Relaxed point defects in PAsIn2 (I-42d)

Each is one defect in a periodic cell, named by the atoms that it adds and removes. Nearby atoms may have rearranged, and its site needn't be the most stable one. Unless it was free, the lattice is the bulk crystal's, which may come from another functional.

One P vacancy (As12In24P11, charge -3), relaxed in r2SCAN:
47
Lattice="3.0035 -9.0106 -6.0021 3.0035 9.0106 -6.0021 9.0106 -3.0035 6.0021" pbc="T T T"
P 5.938 -2.892 -9.076
As 9.056 -0.026 -8.982
In 4.533 -4.458 -7.563
In 7.543 -1.617 -7.529
In 4.491 1.603 -7.518
As 5.912 -6.084 -5.956
P 3.012 -3.048 -5.995
P 9.017 -3.033 -5.967
As 6.022 -0.01 -6.036
In 4.237 -8.022 -4.72
In 13.744 -3.975 -4.675
In 7.549 -4.582 -4.513
In 4.463 -1.519 -4.533
In 10.456 -1.468 -4.474
In 7.543 1.517 -4.51
In 4.426 4.631 -4.539
P 3.076 -6.128 -3.077
P 3.075 0.041 -3.078
P 8.98 5.953 -3.054
P 9.024 -6.045 -2.976
As 6.017 -3.026 -2.997
P 9.001 0.058 -2.981
As 5.985 3.065 -3.033
As 11.942 -2.99 -2.926
In 7.59 -7.558 -1.46
In 4.431 -4.588 -1.534
In 7.505 -1.427 -1.489
In 4.488 1.5 -1.514
In 10.515 1.551 -1.491
In 7.542 4.533 -1.473
In 10.492 -4.58 -1.443
In 1.295 -0.867 -1.386
As 2.886 -2.86 -0.138
As 9.161 -9.176 -0.021
P 6.01 -6.043 -0.039
As 8.984 -2.994 0.038
P 6.002 0.031 -0.003
P 12.011 0.055 -0.01
As 9.089 3.089 0.121
In 7.428 -4.581 1.513
In 4.541 -1.537 1.471
In 10.583 -1.436 1.518
In 7.513 1.467 1.537
In 10.573 -7.564 1.552
As 9.102 -5.922 3.056
As 8.942 -0.124 3.124
In 7.739 -2.186 4.692

One P vacancy (As12In24P11, charge +1), relaxed in r2SCAN:
47
Lattice="3.0035 -9.0106 -6.0021 3.0035 9.0106 -6.0021 9.0106 -3.0035 6.0021" pbc="T T T"
P 6.012 -2.955 -9.049
As 8.99 -0.053 -9.009
P 5.959 2.99 -9.017
In 4.481 -4.4 -7.553
In 7.486 -1.585 -7.47
In 4.49 1.557 -7.481
As 5.962 -6.011 -6.051
P 8.994 -3.032 -5.997
As 5.982 -0.008 -5.978
As 12.033 -0.036 -6.005
P 3.009 3.012 -5.998
P 9.004 2.99 -6.007
As 6.004 6.027 -5.972
In 13.652 -4.395 -4.586
In 4.425 -7.523 -4.509
In 7.544 -4.528 -4.497
In 4.417 -1.518 -4.478
In 10.425 -1.501 -4.504
In 7.564 1.496 -4.502
In 4.446 4.504 -4.486
P 9.007 -6.018 -3.012
As 6.003 -3.005 -2.999
As 12.033 -2.98 -3.036
P 2.983 0.014 -2.976
P 9.007 0.005 -3.007
As 6.009 2.999 -2.997
As 12.002 3.01 -2.991
P 9.052 5.983 -2.96
In 7.501 -7.458 -1.534
In 4.502 -4.582 -1.533
In 10.523 -4.571 -1.535
In 1.478 -1.427 -1.483
In 7.518 -1.437 -1.505
In 4.516 1.438 -1.496
In 10.508 1.43 -1.5
In 7.509 4.552 -1.491
In 10.609 -10.681 -1.402
P 12.006 -5.994 -0.015
As 9.03 -3.002 -0.028
P 6.032 0.008 0.002
As 9.049 3.018 0.012
In 10.574 -7.496 1.481
In 7.455 -4.505 1.477
In 4.622 -1.499 1.52
In 10.588 -1.501 1.487
In 7.463 1.488 1.537
As 9.025 -0.054 3.033

One P vacancy (As12In24P11, charge -1), relaxed in r2SCAN:
47
Lattice="3.0035 -9.0106 -6.0021 3.0035 9.0106 -6.0021 9.0106 -3.0035 6.0021" pbc="T T T"
P 5.895 -2.828 -9.214
In 4.483 -4.377 -7.635
In 7.464 -1.58 -7.577
In 4.507 1.562 -7.562
As 6.044 -5.898 -6.091
P 3.007 -3 -6.009
P 9.012 -2.983 -6.049
As 5.997 -0.005 -6.025
As 12.05 0.027 -5.921
In 4.562 -7.794 -4.911
In 13.449 -4.2 -4.87
In 7.609 -4.489 -4.52
In 4.442 -1.505 -4.503
In 10.399 -1.451 -4.487
In 7.557 1.511 -4.528
In 4.386 4.562 -4.543
P 3.087 -6.183 -3.174
As 5.979 3.036 -3.068
As 6.026 -9.032 -3.024
P 9.016 -6.022 -2.999
As 6.024 -3.008 -3.008
As 11.953 -2.992 -3.019
P 3.046 0.035 -2.998
P 8.977 0.044 -2.98
P 9.036 5.938 -2.941
In 4.521 -4.676 -1.606
In 7.53 -7.478 -1.5
In 10.5 -4.568 -1.486
In 7.494 -1.428 -1.47
In 4.545 1.491 -1.515
In 10.529 1.492 -1.509
In 7.488 4.492 -1.495
In 10.466 -10.98 -1.069
In 1.603 -1.042 -1.127
P 6.044 -6.016 0.015
As 3.031 -3.043 -0.043
As 9.009 -2.995 0.016
P 5.97 -0.021 0.03
P 12.004 -0.009 -0.026
As 8.936 2.899 0.052
In 4.584 -1.592 1.547
In 10.566 -1.478 1.541
In 10.613 -7.467 1.6
In 7.508 -4.542 1.564
In 7.435 1.355 1.626
As 9.148 -5.84 3.209
As 8.935 -0.205 3.213

One P vacancy (As12In24P11, charge +2, atomic moments summing to 0.4 μB), relaxed in r2SCAN:
47
Lattice="3.0035 -9.0106 -6.0021 3.0035 9.0106 -6.0021 9.0106 -3.0035 6.0021" pbc="T T T"
P 6.031 -3.011 -8.989
As 9.034 -0.06 -8.969
P 5.962 3.037 -8.977
In 4.478 -4.427 -7.5
In 7.485 -1.568 -7.452
In 4.525 1.555 -7.462
As 6.024 -5.997 -6.056
P 9 -3.019 -5.998
As 6.01 0.006 -5.97
As 12.029 -0.032 -5.988
P 3.014 2.997 -6.003
As 5.975 6.023 -5.97
In 7.57 -4.508 -4.486
In 4.446 -1.518 -4.501
In 10.412 -1.502 -4.51
In 7.587 1.513 -4.491
In 4.432 4.478 -4.489
In 4.664 -7.295 -4.274
In 13.395 -4.667 -4.343
P 9.016 -6.02 -3.013
As 6.001 -3.01 -3.002
As 12.003 -2.952 -2.991
P 3.015 0.023 -3.016
P 9.013 0.002 -3.008
As 6.009 2.999 -3.005
As 11.969 2.984 -3.034
P 8.993 5.969 -3.026
In 1.591 -1.55 -1.652
In 10.443 -10.523 -1.616
In 7.531 -7.439 -1.495
In 10.501 -4.575 -1.513
In 4.507 -4.547 -1.489
In 7.518 -1.443 -1.524
In 4.538 1.419 -1.507
In 10.527 1.399 -1.503
In 7.478 4.574 -1.504
P 6.002 -6.015 -0.014
P 12.01 -5.992 -0.013
As 9.016 -2.999 -0.026
P 6.029 -0.008 -0.016
As 9 2.98 -0.05
In 10.584 -7.491 1.469
In 7.445 -4.498 1.454
In 4.594 -1.488 1.471
In 10.584 -1.516 1.465
In 7.439 1.486 1.507
As 9.048 -0.014 2.984

One P vacancy (As12In24P11, charge -2, atomic moments summing to 0.6 μB), relaxed in r2SCAN:
47
Lattice="3.0035 -9.0106 -6.0021 3.0035 9.0106 -6.0021 9.0106 -3.0035 6.0021" pbc="T T T"
P 5.984 -2.957 -8.989
As 9.041 -0.048 -8.958
P 6.034 2.942 -9.016
In 4.529 -4.484 -7.51
In 7.552 -1.629 -7.468
In 4.481 1.609 -7.481
P 3.004 -3.045 -6
As 6.011 -0.008 -6.012
P 3.013 3.078 -6.001
As 5.859 -6.159 -5.923
P 9.008 -3.066 -5.934
In 4.15 -7.952 -4.541
In 7.504 -4.613 -4.495
In 13.874 -4.061 -4.52
In 4.441 -1.518 -4.52
In 10.474 -1.499 -4.479
In 7.545 1.516 -4.5
In 4.454 4.619 -4.508
P 3.026 0.028 -3.059
P 9.017 -6.044 -2.977
As 6.006 -3.012 -2.994
P 9.025 0.048 -2.998
As 5.998 3.054 -3.001
As 11.983 -2.989 -2.929
In 7.589 -7.564 -1.472
In 10.501 -4.578 -1.466
In 4.427 -4.538 -1.513
In 7.524 -1.422 -1.509
In 1.184 -1.019 -1.54
In 4.466 1.481 -1.508
In 10.507 1.537 -1.486
In 7.555 4.562 -1.469
As 9.184 -9.232 -0.059
P 5.989 -6.045 -0.056
As 2.849 -2.816 -0.118
As 8.996 -2.994 0.019
P 6.03 0.052 -0.023
As 9.157 3.162 0.108
In 10.578 -7.589 1.498
In 7.404 -4.568 1.47
In 4.551 -1.489 1.452
In 10.599 -1.438 1.485
In 7.523 1.543 1.49
P 5.975 -3.036 2.929
As 9.043 -5.995 2.964
As 8.984 -0.048 3.033
In 7.824 -2.042 4.495

One P vacancy (As12In24P11, charge -4, atomic moments summing to 0.6 μB), relaxed in r2SCAN:
47
Lattice="3.0035 -9.0106 -6.0021 3.0035 9.0106 -6.0021 9.0106 -3.0035 6.0021" pbc="T T T"
P 5.96 -2.946 -9.05
In 7.553 -1.603 -7.552
In 4.561 -4.48 -7.534
In 4.48 1.593 -7.541
P 3.019 -3.046 -5.997
P 9.04 -3.005 -5.987
As 6.019 -0.012 -6.04
As 5.946 -6.093 -5.936
In 4.123 -7.95 -4.804
In 13.886 -4.071 -4.773
In 7.577 -4.561 -4.537
In 4.445 -1.501 -4.516
In 10.488 -1.468 -4.476
In 7.549 1.506 -4.514
In 4.44 4.589 -4.526
P 3.058 -6.097 -3.066
As 5.99 -8.986 -3.039
P 9.018 -6.032 -2.978
As 6.016 -3.03 -3.007
As 12.013 -3.038 -3.005
P 3.019 -0.008 -3.021
P 8.998 0.031 -2.982
As 6 3.036 -3.016
In 7.535 -7.535 -1.485
In 4.433 -4.591 -1.517
In 10.526 -4.568 -1.476
In 7.499 -1.444 -1.484
In 4.476 1.469 -1.514
In 10.498 1.535 -1.49
In 7.567 4.556 -1.494
In 1.213 -0.955 -1.257
In 10.804 -11.054 -1.232
As 2.918 -2.916 -0.107
As 9.109 -9.101 -0.034
P 6.009 -6.023 -0.019
As 8.999 -3.008 0.033
P 5.986 0.004 0.001
P 12.001 0.03 -0.006
As 9.069 3.083 0.103
In 7.421 -4.553 1.538
In 4.524 -1.55 1.501
In 10.581 -1.456 1.542
In 7.492 1.479 1.51
In 10.55 -7.542 1.55
P 6.023 -2.992 2.991
As 9.079 -5.929 3.064
As 8.95 -0.074 3.093

One As vacancy (As11In24P12, charge +3), relaxed in r2SCAN:
47
Lattice="3.0035 -9.0106 -6.0021 3.0035 9.0106 -6.0021 9.0106 -3.0035 6.0021" pbc="T T T"
P 5.986 -3.043 -9.04
In 7.8 -1.856 -7.8
In 4.214 1.843 -7.825
In 4.531 -4.498 -7.507
As 6.007 -6.035 -6.005
P 9.004 -3.035 -5.96
P 2.994 2.991 -5.979
In 4.475 4.515 -4.566
In 4.41 -7.522 -4.545
In 7.552 -4.569 -4.5
In 13.613 -4.502 -4.548
In 10.466 -1.489 -4.544
In 4.149 -1.806 -4.219
In 7.873 1.801 -4.195
As 6.007 -8.955 -3.009
P 3.042 -5.975 -3.028
P 9.008 -6.011 -2.992
As 11.994 -3.065 -3.035
As 6.053 -3.017 -2.983
P 2.99 0.032 -3
P 9.047 -0.039 -2.975
As 5.96 3.017 -2.974
P 8.988 6.009 -3.001
In 10.513 -10.584 -1.535
In 7.548 -7.453 -1.478
In 10.461 -4.556 -1.488
In 4.49 -4.544 -1.459
In 1.472 -1.43 -1.504
In 7.485 -1.402 -1.46
In 4.515 1.404 -1.462
In 10.525 1.475 -1.477
In 7.542 4.561 -1.477
P 12.011 -6.025 -0.068
As 9.028 -9.029 -0.02
P 6.037 -5.985 -0.027
As 3.004 -2.96 -0.011
As 8.992 -2.992 -0.013
P 6.014 0.016 0.03
As 9.009 2.994 0.021
In 10.553 -7.502 1.465
In 7.456 -4.465 1.516
In 4.581 -1.491 1.502
In 10.532 -1.515 1.491
In 7.452 1.507 1.531
As 9.013 -6.006 2.983
As 9.016 -0.005 2.995
P 8.999 -2.997 5.975

One As vacancy (As11In24P12, charge -3), relaxed in r2SCAN:
47
Lattice="3.0035 -9.0106 -6.0021 3.0035 9.0106 -6.0021 9.0106 -3.0035 6.0021" pbc="T T T"
P 6.072 -2.91 -8.955
P 5.962 2.876 -8.894
In 4.519 -4.335 -7.488
In 7.263 -0.995 -7.368
In 4.768 0.957 -7.287
P 8.88 -2.865 -6.115
As 6.011 -5.955 -6.004
P 14.985 -2.996 -5.973
P 3.159 2.851 -5.998
P 8.926 2.923 -5.993
As 6.002 5.971 -5.991
P 3.079 -2.92 -5.908
In 7.363 0.957 -4.783
In 4.607 -0.935 -4.737
In 4.459 -7.474 -4.488
In 13.544 -4.565 -4.496
In 7.552 -4.379 -4.514
In 10.411 -1.529 -4.524
In 4.438 4.463 -4.425
As 6.078 -8.99 -3.06
As 5.912 -2.874 -3.097
As 6.096 2.877 -3.107
P 9.001 -5.944 -3.036
As 11.987 -3.037 -3.036
P 9.045 -0.025 -2.973
As 12.027 2.962 -2.977
P 9.014 5.986 -3
P 2.943 0.025 -2.928
In 4.527 -4.574 -1.559
In 10.497 -10.558 -1.491
In 7.499 -7.386 -1.529
In 10.542 -4.595 -1.473
In 7.535 -1.495 -1.526
In 1.483 -1.44 -1.455
In 10.607 1.308 -1.466
In 4.504 1.486 -1.52
In 7.403 4.568 -1.543
As 9.015 2.977 -0.062
As 9.007 -8.969 0.008
As 9.002 -3.04 0.048
P 6.028 -0.006 -0.032
In 10.66 -7.536 1.545
In 7.399 -4.601 1.497
In 4.596 -1.518 1.462
In 10.58 -1.472 1.533
In 7.43 1.527 1.48
As 9.002 0.059 3.022

One As vacancy (As11In24P12, charge +1), relaxed in r2SCAN:
47
Lattice="3.0035 -9.0106 -6.0021 3.0035 9.0106 -6.0021 9.0106 -3.0035 6.0021" pbc="T T T"
P 6.009 -2.968 -8.963
As 8.981 0.01 -8.966
P 6.018 2.95 -8.964
In 4.503 -4.448 -7.512
In 7.474 -1.514 -7.424
In 4.558 1.493 -7.413
As 6.006 -6.003 -6.002
P 3.037 -2.993 -6.005
P 9.004 -2.99 -5.972
P 3.014 2.989 -5.99
In 4.523 -1.419 -4.608
In 7.534 1.484 -4.551
In 4.448 -7.513 -4.511
In 7.576 -4.515 -4.492
In 13.603 -4.504 -4.524
In 10.493 -1.497 -4.489
In 4.437 4.537 -4.503
As 6.017 -2.958 -3.051
P 3.042 0.021 -3.062
P 9.013 -6.011 -3
As 12.054 -3.028 -2.967
P 8.976 -0.038 -3.028
As 5.961 2.977 -3.024
P 9.005 6.003 -3
In 1.529 -1.434 -1.55
In 10.52 -10.58 -1.503
In 7.521 -7.445 -1.503
In 10.509 -4.582 -1.497
In 4.484 -4.527 -1.544
In 7.49 -1.445 -1.476
In 4.486 1.425 -1.483
In 10.505 1.426 -1.546
In 7.501 4.557 -1.534
P 5.968 -6.012 -0.053
As 9.034 -9.001 -0.001
As 2.997 -2.985 -0.013
As 8.989 -3.028 -0.001
P 0.029 -0.004 -0.034
P 5.981 -0.006 0.022
As 9.009 2.995 -0.007
In 10.598 -7.52 1.532
In 7.413 -4.531 1.501
In 4.546 -1.516 1.526
In 10.548 -1.501 1.497
In 7.439 1.499 1.499
As 9.011 -6.014 2.985
As 9.005 0.001 2.996

One As vacancy (As11In24P12, charge -1), relaxed in r2SCAN:
47
Lattice="3.0035 -9.0106 -6.0021 3.0035 9.0106 -6.0021 9.0106 -3.0035 6.0021" pbc="T T T"
P 6.004 0.002 -11.996
P 6.134 -2.831 -8.786
P 5.938 2.807 -8.8
In 4.523 -4.382 -7.492
In 7.617 -1.194 -7.136
In 4.456 1.212 -7.067
As 5.995 -6.016 -6.015
P 9.048 -3.052 -6.028
As 11.984 -0.004 -5.973
P 3.014 3.053 -5.899
In 7.652 1.14 -4.971
In 4.35 -1.111 -4.92
In 4.426 -7.503 -4.46
In 7.516 -4.447 -4.52
In 10.476 -1.585 -4.458
In 13.644 -4.532 -4.439
In 4.478 4.557 -4.374
As 5.882 -2.81 -3.227
As 6.098 2.808 -3.194
P 8.988 -5.97 -3.058
As 6.053 -8.986 -3.008
P 2.95 0.022 -3.029
P 9.019 -0.024 -3.04
As 12.02 2.987 -3.001
As 12.052 -3.057 -2.939
In 4.491 -4.503 -1.626
In 7.468 -1.458 -1.578
In 4.501 1.442 -1.559
In 7.509 4.458 -1.606
In 10.484 -10.574 -1.47
In 7.544 -7.397 -1.531
In 10.497 -4.633 -1.498
In 1.5 -1.435 -1.499
In 10.521 1.405 -1.512
P 6.022 -5.935 -0.098
P 11.969 -6.068 0.049
As 3 -3.003 -0.004
As 9.005 -2.988 -0.04
P 5.997 -0.004 -0.03
As 9.047 2.999 0.018
In 7.463 -4.514 1.471
In 4.579 -1.513 1.486
In 10.506 -1.442 1.537
In 7.424 1.512 1.47
In 10.588 -7.631 1.616
P 6.021 -3.019 2.986
As 8.962 0.053 3.04

One As vacancy (As11In24P12, charge -2, atomic moments summing to 0.5 μB), relaxed in r2SCAN:
47
Lattice="3.0035 -9.0106 -6.0021 3.0035 9.0106 -6.0021 9.0106 -3.0035 6.0021" pbc="T T T"
As 8.99 -0.048 -8.929
P 6.102 -2.877 -8.823
P 5.959 2.842 -8.825
In 4.506 -4.412 -7.505
In 7.437 -1.294 -7.035
In 4.638 1.278 -6.93
As 5.991 -6.029 -6.004
P 9.07 -3.054 -5.978
As 11.982 -0.027 -5.966
P 3.017 8.998 -5.993
P 2.994 3.071 -5.934
In 7.451 1.255 -5.067
In 4.474 -1.187 -5.008
In 7.539 -4.472 -4.51
In 4.442 -7.526 -4.433
In 13.62 -4.511 -4.42
In 10.473 -1.571 -4.404
In 4.445 4.553 -4.395
As 5.906 -2.832 -3.219
P 3.013 -0.02 -3.088
P 8.944 0.049 -3.118
As 6.08 2.869 -3.149
P 8.999 -6.002 -3.041
As 12.123 -2.981 -2.858
In 4.522 -4.501 -1.626
In 7.483 -1.426 -1.602
In 4.491 1.444 -1.572
In 7.494 4.492 -1.569
In 10.49 -10.59 -1.465
In 7.522 -7.432 -1.525
In 10.526 -4.613 -1.519
In 1.531 -1.429 -1.522
In 10.484 1.411 -1.549
P 6.045 -5.92 -0.099
As 9.02 -2.971 -0.064
P 11.958 -6.087 0.027
As 3.008 -3.01 -0.009
P 5.986 -0.007 -0.03
As 9.047 3.011 0.019
In 7.477 -4.494 1.453
In 4.554 -1.5 1.508
In 10.548 -1.459 1.516
In 7.431 1.503 1.461
In 10.591 -7.629 1.594
As 9.02 -6.014 2.99
P 6.021 -3.021 2.986
As 8.968 0.015 3.021

One As vacancy (As11In24P12, charge -4, atomic moments summing to 0.5 μB), relaxed in r2SCAN:
47
Lattice="3.0035 -9.0106 -6.0021 3.0035 9.0106 -6.0021 9.0106 -3.0035 6.0021" pbc="T T T"
P 6.053 -2.925 -8.953
As 9.012 -0.035 -8.993
P 5.971 2.931 -8.934
In 4.505 -4.357 -7.494
In 7.172 -1.108 -7.223
In 4.856 1.114 -7.188
P 8.923 -2.923 -6.073
As 6.006 -5.981 -6.005
P 14.996 -3.006 -5.975
As 12 0.018 -5.986
P 3.101 2.92 -6.004
P 8.955 2.923 -5.981
As 6.011 5.97 -6.001
P 3.065 -2.924 -5.937
In 7.254 1.015 -4.87
In 4.735 -1.008 -4.83
In 4.459 -7.491 -4.465
In 13.537 -4.534 -4.465
In 7.565 -4.422 -4.504
In 10.405 -1.541 -4.482
In 4.416 4.481 -4.434
As 5.931 -2.918 -3.083
As 6.083 2.907 -3.105
P 9.013 -5.976 -3.024
As 12.047 -2.963 -2.975
P 3 -0.02 -2.992
P 8.988 0.024 -3.023
As 12.025 2.975 -2.984
P 9.009 5.987 -3.008
In 7.537 -1.479 -1.551
In 10.491 -10.574 -1.484
In 7.489 -7.42 -1.528
In 4.557 -4.591 -1.548
In 10.563 -4.574 -1.502
In 1.51 -1.428 -1.481
In 10.554 1.333 -1.489
In 4.498 1.477 -1.549
In 7.409 4.563 -1.53
As 9.016 -3.02 0.022
P 6.019 -0.008 -0.036
As 9.014 2.998 -0.04
In 10.652 -7.515 1.512
In 7.419 -4.577 1.478
In 4.567 -1.494 1.482
In 10.607 -1.484 1.525
In 7.436 1.512 1.474
As 9.001 0.027 3.016

One In vacancy (As12In23P12, charge -3), relaxed in r2SCAN:
47
Lattice="3.0035 -9.0106 -6.0021 3.0035 9.0106 -6.0021 9.0106 -3.0035 6.0021" pbc="T T T"
P 6.007 -2.992 -8.994
In 7.624 -1.486 -7.619
In 4.573 1.666 -7.574
In 4.621 -4.507 -7.416
As 6.011 -0.007 -6.055
P 3.01 -3.022 -6.005
P 9.005 -2.999 -6.02
P 3.164 -8.866 -5.86
As 5.803 -6.196 -5.784
In 7.504 -4.576 -4.615
In 13.674 -4.436 -4.573
In 4.447 -1.492 -4.507
In 10.482 -1.51 -4.525
In 7.56 1.503 -4.536
In 4.45 4.542 -4.51
As 5.826 -8.825 -3.237
P 3.134 -6.142 -3.143
P 8.982 -6.009 -3.011
As 6.005 -3.034 -3.014
As 12.049 -3.004 -3.003
P 3.005 -0.007 -2.978
P 9.012 -0.004 -3.017
As 5.993 2.99 -2.997
In 7.439 -7.569 -1.598
In 4.398 -4.625 -1.571
In 10.529 -4.593 -1.525
In 7.48 -1.438 -1.513
In 10.516 1.456 -1.507
In 7.517 4.576 -1.515
In 10.586 -10.669 -1.415
In 1.421 -1.38 -1.426
In 4.413 1.528 -1.401
P 6 -6.022 -0.059
As 9.039 -9 -0.018
As 3.03 -2.975 -0.008
As 9.013 -3.012 -0.014
P 5.989 -0.005 0.002
P 12.01 -0.003 0.004
As 9.014 3.011 0.018
In 7.421 -4.535 1.477
In 10.569 -1.499 1.529
In 7.44 1.488 1.52
In 10.646 -7.575 1.572
In 4.507 -1.433 1.604
As 9.027 -6 2.982
P 6.027 -3 2.989
As 9.012 0.005 3.045

One In vacancy (As12In23P12, charge -2, atomic moments summing to 0.6 μB), relaxed in r2SCAN:
47
Lattice="3.0035 -9.0106 -6.0021 3.0035 9.0106 -6.0021 9.0106 -3.0035 6.0021" pbc="T T T"
P 5.991 -3.004 -8.996
In 7.571 -1.501 -7.6
In 4.554 1.633 -7.552
In 4.621 -4.526 -7.411
P 3.02 -3.023 -6.009
P 9.009 -2.993 -6.03
As 6.002 -0.012 -6.034
P 3.164 -8.866 -5.845
As 5.798 -6.217 -5.751
In 7.503 -4.571 -4.631
In 13.666 -4.444 -4.583
In 4.437 -1.498 -4.49
In 10.474 -1.513 -4.522
In 7.558 1.501 -4.526
In 4.448 4.537 -4.504
As 5.867 -8.858 -3.181
P 3.102 -6.111 -3.094
P 8.992 -5.994 -3.021
As 6.018 -3.031 -3.017
As 12.049 -3.012 -3.012
P 3.004 -0.002 -2.973
P 9.013 -0.004 -3.018
As 5.989 2.989 -2.997
In 7.457 -7.508 -1.586
In 4.444 -4.61 -1.559
In 10.531 -4.587 -1.526
In 7.49 -1.44 -1.517
In 10.512 1.452 -1.509
In 7.512 4.575 -1.525
In 10.599 -10.672 -1.432
In 1.414 -1.367 -1.439
In 4.406 1.538 -1.402
As 9.029 -9.022 -0.038
P 6.007 -6.014 -0.034
As 3.007 -2.981 -0.026
As 9.021 -3.006 -0.013
P 5.997 0.008 -0.011
P 12.01 0.004 0.002
As 9.009 3.012 0.011
In 10.632 -7.572 1.514
In 7.438 -4.52 1.477
In 10.577 -1.498 1.527
In 4.526 -1.448 1.527
In 7.445 1.491 1.517
As 9.035 -6.011 2.985
P 6.017 -2.987 2.988
As 9.017 0.006 3.042

One interstitial P atom (As12In24P13, charge +1), loosely relaxed in r2SCAN:
49
Lattice="3.0035 -9.0106 -6.0021 3.0035 9.0106 -6.0021 9.0106 -3.0035 6.0021" pbc="T T T"
P 6.024 -3.019 -9.048
In 4.739 1.546 -7.691
In 4.493 -4.491 -7.618
In 7.531 -1.588 -7.526
P 3.434 3.161 -6.234
As 6.022 -6 -6.104
P 9.017 -3.011 -6.012
P 14.984 -2.996 -6.014
As 6.035 -0.025 -6.038
As 11.932 0.034 -5.987
P 8.949 3.009 -6.012
In 2.412 1.558 -4.66
In 4.499 -7.502 -4.606
In 7.511 -4.453 -4.555
In 4.447 -1.574 -4.608
In 13.574 -4.512 -4.498
In 10.412 -1.496 -4.493
In 7.577 1.477 -4.507
In 4.616 4.635 -4.512
In 10.27 -7.306 -4.419
P 3.105 -5.957 -3.155
As 5.944 -3.011 -3.06
As 5.988 -8.982 -3.021
As 12.041 -2.955 -3.017
P 3.096 -0.1 -2.99
P 8.995 -0.018 -2.979
As 6.021 2.987 -3.027
As 11.947 2.951 -2.991
P 8.9 5.988 -2.991
P 8.895 -5.813 -2.907
In 1.396 -1.433 -1.55
In 7.372 -1.41 -1.585
In 7.456 -7.405 -1.506
In 4.477 -4.551 -1.518
In 10.532 -4.428 -1.453
In 4.547 1.428 -1.515
In 7.484 4.513 -1.471
In 10.326 -10.668 -1.403
In 10.479 1.337 -1.399
P 11.977 -6.038 -0.099
As 3.055 -2.875 -0.073
P 6.013 0.065 0.031
As 9.001 2.984 0.048
As 8.784 -2.953 0.086
P 9.11 -0.758 0.907
In 10.544 -7.487 1.47
In 4.573 -1.427 1.495
In 7.322 -4.571 1.593
As 8.674 0.012 3.066

One interstitial P atom (As12In24P13, charge +3), relaxed in r2SCAN:
49
Lattice="3.0035 -9.0106 -6.0021 3.0035 9.0106 -6.0021 9.0106 -3.0035 6.0021" pbc="T T T"
P 5.914 -3.108 -9.153
In 4.562 1.563 -7.557
In 7.546 -1.52 -7.491
In 4.508 -4.436 -7.329
As 6.053 -6.003 -5.962
P 9.02 -3.019 -6.025
As 5.968 -0.008 -6.005
In 10.462 -1.473 -4.564
In 7.608 1.489 -4.557
In 4.455 -7.476 -4.485
In 7.585 -4.472 -4.483
In 13.587 -4.287 -4.522
In 4.446 -1.516 -4.47
In 4.729 4.515 -4.496
P 8.997 -0.03 -3.06
As 6.006 -9.022 -3.037
P 3.015 -5.966 -3.008
P 8.983 -5.99 -2.995
As 6.033 -2.984 -3.009
As 11.968 -2.945 -2.98
P 3.037 -0.021 -2.973
As 6.092 2.946 -2.96
In 10.519 1.459 -1.708
In 7.517 4.66 -1.577
In 10.479 -10.575 -1.476
In 7.482 -7.445 -1.517
In 4.556 -4.564 -1.53
In 10.508 -4.584 -1.518
In 1.511 -1.443 -1.495
In 7.51 -1.413 -1.516
In 4.491 1.453 -1.493
As 3.081 -2.965 -0.058
As 8.992 -3.017 -0.062
As 9.026 -8.964 -0.031
P 6.012 -6.009 -0.023
P 11.999 -5.961 0.019
P 6.002 0.003 -0.037
P 0.059 0.073 -0.047
As 9.09 2.971 0.047
P 11.924 0.127 0.144
In 10.595 -7.501 1.484
In 7.461 -4.519 1.45
In 10.562 -1.688 1.509
In 4.598 -1.484 1.485
In 7.312 1.533 1.481
P 10.613 1.513 1.471
As 9.059 -5.967 2.95
As 9.08 0.087 2.921
P 6.072 -2.983 2.951

One interstitial P atom (As12In24P13, charge -1), loosely relaxed in r2SCAN:
49
Lattice="3.0035 -9.0106 -6.0021 3.0035 9.0106 -6.0021 9.0106 -3.0035 6.0021" pbc="T T T"
P 6.061 -3.065 -8.885
In 7.591 -1.583 -7.468
In 4.531 1.602 -7.475
In 4.531 -4.503 -7.426
P 3.026 -3.042 -5.975
As 6.074 0.014 -6.026
P 3.039 3.067 -6.005
As 6.028 -6.071 -5.938
P 9.032 -3.014 -5.917
P 14.462 -2.446 -5.181
In 4.53 -1.514 -4.56
In 10.52 -1.497 -4.463
In 7.603 1.516 -4.48
In 4.465 4.56 -4.505
In 7.576 -4.525 -4.442
In 4.557 -7.537 -4.289
In 13.512 -4.478 -4.088
P 8.788 5.974 -3.209
P 3.139 0.065 -3.125
P 9.013 -6.02 -2.953
As 6.037 -2.979 -2.97
P 9.079 0.053 -2.982
As 6.05 3.062 -3.001
As 6.134 -9.069 -2.936
P 3.074 -5.959 -2.897
As 11.842 -2.984 -2.732
In 1.619 -1.493 -1.864
In 7.57 -1.4 -1.504
In 4.553 1.486 -1.525
In 10.581 1.557 -1.492
In 7.536 4.623 -1.451
In 7.577 -7.482 -1.413
In 4.516 -4.496 -1.428
In 10.392 -4.603 -1.324
P 11.496 5.308 -0.963
As 9.101 -9.178 -0.124
As 2.917 -2.922 -0.093
P 6.007 -6.022 -0.03
P 6.052 0.055 -0.032
As 8.941 -2.975 0.118
As 9.107 3.134 0.064
In 4.502 -1.449 1.336
In 10.655 -7.725 1.399
In 7.389 -4.563 1.545
In 10.619 -1.448 1.468
In 7.481 1.608 1.452
As 9.075 -6.165 2.776
As 9.057 0.08 2.929
In 7.476 -1.64 4.067
